Relaxed structures: Pnma NdGaO3(110) on C2/c Nb2O5(100)

1 cell of NdGaO3(110) on 2 of Nb2O5(100), with [001] along [001]; the film is strained by +2.8% and +2.2% in the plane and −1.9% along its normal. The learned potential PET-MAD placed the film on the substrate, for up to three pairs of terminations. DFT then relaxed up to 6 Å on each side of the interface, with the rest of the substrate held and the rest of the film rigid, and the same atoms of each slab alone.

The interface (18 Ga, 24 Nb, 18 Nd and 114 O atoms), relaxed in r2SCAN+rVV10:
174
Lattice="0 5.5447 0 -9.7361 0 0 0 0 51.84" pbc="T T F"
O -5.008 2.349 6.676
O -0.14 2.349 6.676
O -9.595 5.122 6.679
O -4.726 5.122 6.679
Nb -5.954 0.767 7.477
Nb -1.086 0.767 7.477
O -7.405 2.125 7.461
O -2.537 2.125 7.461
Nb -8.659 3.539 7.476
Nb -3.791 3.539 7.476
O -7.199 4.896 7.459
O -2.331 4.896 7.459
O -5.383 0.87 9.268
O -0.515 0.87 9.268
O -9.223 3.641 9.268
O -4.355 3.641 9.268
O -7.583 0.005 10.604
O -2.716 0.005 10.604
O -7.022 2.777 10.604
O -2.154 2.777 10.604
Nb -6.051 1.32 11.005
Nb -1.183 1.32 11.005
Nb -8.552 4.093 11.006
Nb -3.684 4.093 11.006
O -9.384 2.2 11.811
O -4.516 2.2 11.811
O -5.22 4.972 11.811
O -0.352 4.972 11.811
O -6.95 1.142 12.903
O -2.082 1.142 12.903
O -7.654 3.915 12.903
O -2.786 3.915 12.903
Nb -8.477 2.033 13.718
Nb -3.609 2.033 13.718
Nb -6.127 4.805 13.718
Nb -1.259 4.805 13.718
O -9.46 0.571 14.101
O -4.592 0.571 14.101
O -5.144 3.344 14.101
O -0.276 3.344 14.101
O -7.788 2.5 15.44
O -2.92 2.5 15.44
O -6.816 5.272 15.44
O -1.948 5.272 15.44
O -5.144 1.657 16.779
O -0.276 1.657 16.779
O -9.46 4.429 16.779
O -4.592 4.429 16.779
Nb -6.127 0.195 17.162
Nb -1.259 0.195 17.162
Nb -8.477 2.967 17.162
Nb -3.609 2.967 17.162
O -7.654 1.086 17.977
O -2.786 1.086 17.977
O -6.95 3.858 17.977
O -2.082 3.858 17.977
O -5.226 0.04 19.074
O -0.356 0.018 19.063
O -9.388 2.789 19.064
O -4.511 2.814 19.087
Nb -8.558 0.903 19.855
Nb -3.712 0.931 19.94
Nb -6.042 3.71 19.894
Nb -1.198 3.675 19.854
O -6.985 2.232 20.256
O -2.175 2.214 20.304
O -7.568 4.992 20.282
O -2.745 4.996 20.264
O -0.549 4.214 21.534
O -9.118 1.411 21.564
O -4.419 1.28 21.683
O -5.362 4.178 21.672
O -2.942 3.226 23.069
O -7.625 3.329 23.218
Nb -8.468 1.677 23.348
Nb -1.189 4.233 23.339
O -7.071 0.417 23.426
Nb -5.928 4.343 23.442
O -2.404 0.351 23.466
Nb -3.83 1.672 23.49
O -0.531 2.476 23.684
O -9.566 5.441 23.896
O -5.384 2.672 24.197
O -4.819 5.432 24.589
O -1.45 4.164 25.421
Nd -1.171 0.975 25.506
O -8.6 1.954 25.482
O -3.255 1.958 25.48
Ga -2.829 3.535 26.473
Ga -7.844 0.789 26.623
Nd -4.729 0.782 26.933
O -6.815 4.866 26.892
O -9.478 0.292 27.438
O -4.425 3.195 27.521
Nd -9.179 3.517 27.537
O -2.66 5.295 27.498
O -1.578 2.501 27.561
O -7.047 2.058 27.778
Ga -6.083 3.689 28.461
Ga -1.313 0.862 28.599
O -5.187 5.317 29.203
Nd -3.039 3.719 29.516
O -7.796 4.115 29.471
O -9.697 2.042 29.61
O -0.887 4.839 29.689
O -2.763 1.362 29.802
Nd -7.571 0.933 29.856
O -5.457 2.528 29.993
Ga -4.471 0.917 30.696
Ga -9.371 3.646 30.714
O -3.575 4.861 31.502
O -6.203 0.483 31.744
Nd -1.324 0.814 31.68
O -8.179 2.475 31.831
O -1.248 3.283 31.884
O -8.866 5.17 31.883
Nd -5.991 3.645 31.995
O -3.805 2.053 32.194
Ga -7.697 0.878 32.942
Ga -2.831 3.65 32.94
O -1.854 5.249 33.687
Nd -9.41 3.657 33.886
O -6.529 2.131 34
O -4.413 4.017 33.997
O -7.217 4.826 34.048
O -9.193 1.273 34.138
Nd -4.336 0.942 34.202
O -2.086 2.44 34.377
Ga -1.187 0.879 35.137
Ga -6.056 3.651 35.136
O -0.288 4.861 35.893
O -2.917 0.483 36.136
Nd -7.774 0.814 36.072
O -4.892 2.475 36.222
O -7.698 3.283 36.275
O -5.579 5.17 36.274
Nd -2.704 3.645 36.386
O -0.519 2.053 36.586
Ga -4.41 0.878 37.333
Ga -9.281 3.65 37.331
O -8.304 5.249 38.078
Nd -6.124 3.657 38.277
O -3.242 2.131 38.391
O -1.127 4.017 38.388
O -3.93 4.826 38.439
O -5.906 1.273 38.529
Nd -1.05 0.942 38.594
O -8.536 2.44 38.769
Ga -7.637 0.879 39.529
Ga -2.77 3.651 39.527
O -6.699 4.876 40.391
Nd -4.503 0.839 40.51
O -9.271 0.5 40.585
O -1.565 2.46 40.567
O -2.334 5.254 40.642
O -4.332 3.25 40.787
Nd -9.148 3.608 40.783
O -6.916 2.103 40.941
Ga -1.133 0.942 41.717
Ga -6.012 3.58 41.858
O -5.079 5.129 42.613
O -2.702 1.448 42.836
O -9.656 2.05 42.819
O -7.734 3.931 42.835
O -0.767 4.89 42.781
Nd -2.872 3.808 42.871
Nd -7.568 0.847 42.958
O -5.422 2.241 43.354
Ga -4.286 0.871 43.765
Ga -9.331 3.902 43.966
O -8.781 5.533 44.806
Nd -1.118 0.954 44.905
O -3.295 5.386 44.857
O -0.934 3.215 45.027

The strained slab of Pnma NdGaO3(110) alone (18 Ga, 18 Nd and 54 O atoms), relaxed in r2SCAN+rVV10:
90
Lattice="0 5.5447 0 -9.7361 0 0 0 0 33.6" pbc="T T F"
O -1.415 4.131 7.046
Nd -1.3 0.832 7.185
O -3.351 1.824 7.194
O -8.914 1.959 7.193
Ga -2.813 3.443 8.033
Ga -7.896 0.907 8.245
O -6.67 5.139 8.581
Nd -4.622 0.972 8.995
O -9.489 0.272 9.117
Nd -9.306 3.498 9.107
O -1.634 2.442 9.215
O -4.432 3.339 9.184
O -2.585 5.289 9.18
O -7.125 2.21 9.404
Ga -6.159 3.788 10.103
Ga -1.306 0.852 10.274
O -5.213 5.277 10.986
O -7.843 4.177 11.125
Nd -3.059 3.757 11.176
O -0.016 2.07 11.286
O -2.864 1.376 11.404
O -0.932 4.883 11.411
Nd -7.617 0.986 11.498
O -5.504 2.506 11.611
Ga -4.518 0.944 12.416
Ga -9.391 3.692 12.364
O -3.607 4.896 13.17
Nd -1.356 0.85 13.348
O -6.235 0.519 13.412
O -8.211 2.51 13.498
O -1.28 3.319 13.552
O -8.898 5.206 13.55
Nd -6.023 3.681 13.663
O -3.837 2.089 13.862
Ga -7.729 0.914 14.61
Ga -2.863 3.686 14.608
O -1.886 5.285 15.354
Nd -9.442 3.693 15.553
O -6.561 2.167 15.668
O -4.445 4.053 15.665
O -7.249 4.862 15.716
O -9.225 1.309 15.806
Nd -4.369 0.978 15.87
O -2.118 2.476 16.045
Ga -1.219 0.915 16.805
Ga -6.088 3.687 16.804
O -0.32 4.896 17.561
Nd -7.806 0.85 17.739
O -2.949 0.519 17.804
O -4.924 2.51 17.89
O -7.73 3.319 17.943
O -5.611 5.206 17.942
Nd -2.737 3.681 18.054
O -0.551 2.089 18.253
Ga -4.443 0.914 19.001
Ga -9.313 3.686 18.999
O -8.336 5.285 19.746
Nd -6.156 3.693 19.945
O -3.275 2.167 20.059
O -1.159 4.053 20.056
O -3.962 4.862 20.107
O -5.938 1.309 20.197
Nd -1.082 0.978 20.262
O -8.568 2.476 20.437
Ga -7.669 0.915 21.197
Ga -2.802 3.687 21.195
O -6.731 4.912 22.059
Nd -4.535 0.875 22.177
O -1.597 2.496 22.235
O -9.303 0.536 22.253
O -2.366 5.29 22.31
O -4.364 3.286 22.455
Nd -9.18 3.644 22.451
O -6.948 2.139 22.609
Ga -1.165 0.978 23.385
Ga -6.044 3.616 23.526
O -5.111 5.165 24.281
O -0.799 4.926 24.449
O -2.734 1.484 24.504
O -9.688 2.086 24.487
Nd -2.904 3.844 24.539
O -7.766 3.967 24.503
Nd -7.6 0.883 24.626
O -5.454 2.277 25.022
Ga -4.318 0.907 25.433
Ga -9.363 3.938 25.634
O -8.813 0.025 26.474
O -3.327 5.422 26.525
Nd -1.15 0.99 26.573
O -0.966 3.251 26.695

The interface (18 Ga, 24 Nb, 18 Nd and 114 O atoms), relaxed in r2SCAN+rVV10:
174
Lattice="0 5.5447 0 -9.7361 0 0 0 0 53.76" pbc="T T F"
O -5.008 2.349 7.317
O -0.14 2.349 7.317
O -9.595 5.122 7.321
O -4.726 5.122 7.321
Nb -5.954 0.767 8.119
Nb -1.086 0.767 8.119
O -7.405 2.125 8.103
O -2.537 2.125 8.103
Nb -8.659 3.539 8.118
Nb -3.791 3.539 8.118
O -7.199 4.896 8.1
O -2.331 4.896 8.1
O -5.383 0.87 9.909
O -0.515 0.87 9.909
O -9.223 3.641 9.91
O -4.355 3.641 9.91
O -7.583 0.005 11.246
O -2.716 0.005 11.246
O -7.022 2.777 11.246
O -2.154 2.777 11.246
Nb -6.051 1.32 11.647
Nb -1.183 1.32 11.647
Nb -8.552 4.093 11.647
Nb -3.684 4.093 11.647
O -9.384 2.2 12.453
O -4.516 2.2 12.453
O -5.22 4.972 12.453
O -0.352 4.972 12.453
O -6.95 1.142 13.545
O -2.082 1.142 13.545
O -7.654 3.915 13.545
O -2.786 3.915 13.545
Nb -8.477 2.033 14.36
Nb -3.609 2.033 14.36
Nb -6.127 4.805 14.36
Nb -1.259 4.805 14.36
O -9.46 0.571 14.742
O -4.592 0.571 14.742
O -5.144 3.344 14.742
O -0.276 3.344 14.742
O -7.788 2.5 16.082
O -2.92 2.5 16.082
O -6.816 5.272 16.082
O -1.948 5.272 16.082
O -5.144 1.657 17.421
O -0.276 1.657 17.421
O -9.46 4.429 17.421
O -4.592 4.429 17.421
Nb -6.127 0.195 17.803
Nb -1.259 0.195 17.803
Nb -8.477 2.967 17.803
Nb -3.609 2.967 17.803
O -7.654 1.086 18.619
O -2.786 1.086 18.619
O -6.95 3.858 18.619
O -2.082 3.858 18.619
O -5.217 0.006 19.711
O -0.351 0.06 19.729
O -9.377 2.793 19.712
O -4.508 2.8 19.725
Nb -3.693 0.903 20.518
Nb -6.057 3.697 20.516
Nb -1.19 3.694 20.461
Nb -8.584 0.951 20.633
O -7.05 2.237 20.924
O -2.107 2.213 20.901
O -7.61 5.019 20.882
O -2.685 4.984 20.933
O -4.323 1.347 22.201
O -0.3 4.105 22.164
O -5.551 4.213 22.258
O -9.108 1.338 22.466
O -2.764 3.299 23.52
O -2.143 0.345 23.69
Nb -1.093 4.226 23.823
Nb -3.468 1.625 23.942
O -7.242 0.201 24.125
Nb -5.968 4.35 24.12
Nb -8.834 1.428 24.381
O -5.2 2.596 24.351
O -4.613 5.492 24.625
O -7.635 2.85 24.748
O -0.578 2.589 24.777
O -0.017 5.276 24.917
O -3.394 1.932 25.928
Nd -6.024 1.497 26.126
O -6.166 4.523 26.347
O -8.279 0.881 26.553
Ga -7.793 4.694 27.234
Ga -2.642 1.652 27.493
O -6.569 2.72 28.145
Nd -4.675 4.276 28.248
O -9.182 3.989 28.254
O -1.421 0.639 28.391
O -4.261 1.073 28.404
O -2.446 3.278 28.429
Nd -8.968 1.691 28.594
O -6.886 0.005 28.772
Ga -1.11 4.463 29.312
Ga -5.942 1.59 29.526
O -4.947 3.179 30.266
O -9.599 0.058 30.532
Nd -2.779 1.692 30.484
O -7.596 2.063 30.578
O -0.646 2.878 30.558
O -2.601 4.88 30.659
Nd -7.507 4.433 30.756
O -5.281 0.432 30.927
Ga -9.204 1.627 31.667
Ga -4.307 4.429 31.666
O -3.423 2.845 32.432
Nd -1.172 4.343 32.61
O -6.051 4.012 32.674
O -8.027 0.459 32.76
O -1.096 1.267 32.813
O -8.714 3.154 32.812
Nd -5.839 1.63 32.925
O -3.653 0.037 33.124
Ga -2.679 1.634 33.869
Ga -7.545 4.407 33.871
O -1.702 3.233 34.616
Nd -9.258 1.641 34.815
O -6.377 0.115 34.929
O -4.261 2.001 34.926
O -7.065 2.81 34.977
Nd -4.184 4.471 35.132
O -9.041 4.802 35.067
O -1.934 0.425 35.307
Ga -5.904 1.635 36.066
Ga -1.035 4.408 36.067
O -0.136 2.845 36.823
Nd -7.622 4.343 37.001
O -2.765 4.012 37.065
O -4.74 0.459 37.151
O -7.546 1.267 37.205
O -5.427 3.154 37.203
Nd -2.553 1.63 37.316
O -0.367 0.037 37.515
Ga -9.129 1.634 38.261
Ga -4.258 4.407 38.263
O -8.152 3.233 39.007
Nd -5.972 1.641 39.206
O -3.091 0.115 39.321
O -0.975 2.001 39.318
O -3.778 2.81 39.369
Nd -0.898 4.471 39.523
O -5.754 4.802 39.459
O -8.384 0.425 39.698
Ga -2.618 1.635 40.457
Ga -7.485 4.408 40.458
O -6.634 2.809 41.222
Nd -4.256 4.405 41.435
O -1.488 0.375 41.566
O -4.207 1.271 41.596
O -2.104 3.164 41.629
O -9.136 4.051 41.592
Nd -9.106 1.638 41.663
O -6.769 0.067 41.859
Ga -5.872 1.632 42.593
Ga -1.058 4.42 42.891
O -5.046 3.227 43.317
Nd -2.826 1.7 43.736
O -9.565 0.092 43.831
O -7.488 2.006 43.755
Nd -7.406 4.46 43.807
O -2.76 4.802 43.825
O -0.533 2.776 43.873
O -5.173 0.488 44.118
Ga -9.136 1.645 44.799
Ga -4.369 4.238 44.795
O -3.733 2.65 45.623
O -6.059 4.158 45.744
Nd -6.018 1.806 45.947
O -8.253 1.573 46.324

The strained slab of Pnma NdGaO3(110) alone (18 Ga, 18 Nd and 54 O atoms), relaxed in r2SCAN+rVV10:
90
Lattice="0 5.5447 0 -9.7361 0 0 0 0 33.6" pbc="T T F"
O -3.611 1.814 6.638
Nd -5.821 1.466 7.004
O -5.786 4.704 7.192
O -8.106 0.638 7.325
Ga -2.688 1.666 8.129
Ga -7.49 4.591 8.124
O -6.596 2.782 8.777
O -1.483 0.596 9.049
O -2.356 3.238 9.13
O -9.079 3.951 9.066
Nd -4.47 4.37 9.095
O -4.314 1.189 9.187
Nd -8.959 1.583 9.219
O -6.814 0.04 9.625
Ga -1.042 4.429 10.02
Ga -5.952 1.651 10.308
O -5.009 3.218 11.015
O -9.633 0.091 11.239
Nd -2.767 1.686 11.211
O -7.618 2.079 11.277
O -0.666 2.906 11.338
O -2.655 4.866 11.331
Nd -7.542 4.432 11.508
O -5.236 0.49 11.703
Ga -9.22 1.65 12.381
Ga -4.329 4.445 12.423
O -3.437 2.855 13.169
Nd -1.186 4.354 13.348
O -6.065 4.022 13.412
O -8.041 0.469 13.498
O -8.727 3.164 13.55
O -1.11 1.277 13.551
Nd -5.853 1.64 13.662
O -3.667 0.048 13.862
Ga -2.693 1.644 14.607
Ga -7.559 4.418 14.609
O -1.716 3.244 15.354
Nd -9.272 1.652 15.553
O -6.391 0.126 15.667
O -4.275 2.011 15.664
O -7.079 2.821 15.715
O -9.055 4.813 15.805
Nd -4.198 4.481 15.87
O -1.948 0.435 16.045
Ga -5.918 1.646 16.803
Ga -1.049 4.418 16.805
O -0.15 2.855 17.561
Nd -7.636 4.354 17.739
O -2.779 4.022 17.803
O -4.754 0.469 17.889
O -7.56 1.277 17.942
O -5.441 3.164 17.941
Nd -2.566 1.64 18.054
O -0.381 0.048 18.253
Ga -9.143 1.644 18.998
Ga -4.272 4.418 19
O -8.166 3.244 19.745
Nd -5.986 1.652 19.944
O -3.104 0.126 20.058
O -0.989 2.011 20.055
O -3.792 2.821 20.107
O -5.768 4.813 20.196
Nd -0.912 4.481 20.261
O -8.398 0.435 20.436
Ga -2.632 1.646 21.195
Ga -7.499 4.418 21.196
O -6.648 2.82 21.96
Nd -4.27 4.415 22.173
O -1.502 0.385 22.304
O -4.221 1.281 22.334
O -9.15 4.061 22.33
Nd -9.12 1.648 22.4
O -2.118 3.174 22.366
O -6.783 0.077 22.596
Ga -5.886 1.642 23.331
Ga -1.072 4.43 23.628
O -5.059 3.237 24.055
Nd -2.84 1.71 24.474
O -7.501 2.016 24.493
Nd -7.42 4.47 24.544
O -9.579 0.102 24.569
O -0.547 2.786 24.61
O -2.774 4.813 24.563
O -5.187 0.498 24.856
Ga -9.15 1.655 25.537
Ga -4.383 4.248 25.533
O -3.747 2.66 26.361
O -6.073 4.168 26.482
Nd -6.032 1.816 26.685
O -8.267 1.583 27.061
